Crystal record: Rb2LiInH6 (Fm-3m)

This crystal was derived from Rb2AgAuH6 (I4/mmm; itself a constructed crystal) by replacing Ag by Li, then replacing Au by In.

VASP relaxed the cell in PBEsol, with PBE PAW potentials (H, Li_sv, Rb_sv, In_d), a 520 eV cutoff, Gaussian smearing of 0.02 eV. A copy was also relaxed with the hybrid HSE06 (VASP), the machine-learned potential MACE-MPA-0 and r2SCAN (GPAW).

Computing times, on virtual CPUs of a shared Intel Xeon server
Method | k-points | One run
PBEsol (VASP) | 6×6×6 | not given
r2SCAN (GPAW) | 6×6×6 | 62 s on 2 CPUs
HSE06 (VASP) | 3×3×3 | not given
HSE12 (VASP) | 3×3×3 | not given
MACE-MPA-0 | n/a | under 1 s on 1 CPU
One run is the wall time to compute the 10-atom cell from scratch, at fixed geometry with those k-points, plus any analysis of its bands, orbitals and charges, which differs between methods. Semilocal runs correct the energies, forces and stresses of HSE06 (VASP) and HSE12 (VASP) for a coarse k-mesh, and a single run's time leaves them out.

The HSE06 k-mesh is coarse, which can put its gap about 0.05 eV off.

The crystal is cubic (Fm-3m). Its primitive cell in fractional coordinates:
a, b, c = 5.812, 5.812, 5.812 Å; α, β, γ = 120°, 120°, 90°
H 0.2599 0.2599 0
H 0.7401 0.7401 0
H 0.2599 0.2599 0.5199
H 0.7401 0.7401 0.4801
H 0.2599 0.7401 0
H 0.7401 0.2599 0
Rb 0.75 0.25 0.5
Rb 0.25 0.75 0.5
Li 0 0 0
In 0.5 0.5 0

Li has 6 H at 2.14 Å; In has 6 H at 1.97 Å.

At 0 K, PBEsol finds no imaginary vibration at the zone centre.

Property | PBEsol | HSE06 | MACE-MPA-0 | r2SCAN
Band gap (eV) | 0.93 | 2.05 | n/a | 1.57
Formation energy (eV/atom) | −0.163 | −0.139 | −0.172 | −0.209
Volume per atom (Å³) | 13.88 | 14.49 | 14.90 | 14.39
Bulk modulus (GPa) | 28 | n/a | 25 | 28
Harmonic-mean electron mass (m_e) | 0.404 | 0.398 | n/a | 0.412
Harmonic-mean hole mass (m_e) | 0.45 | 0.50 | n/a | 0.53
Shear modulus (GPa) | 22 | n/a | 14 | 20

In PBEsol the gap is indirect; the valence edge is mainly H s; the conduction edge is mainly In s.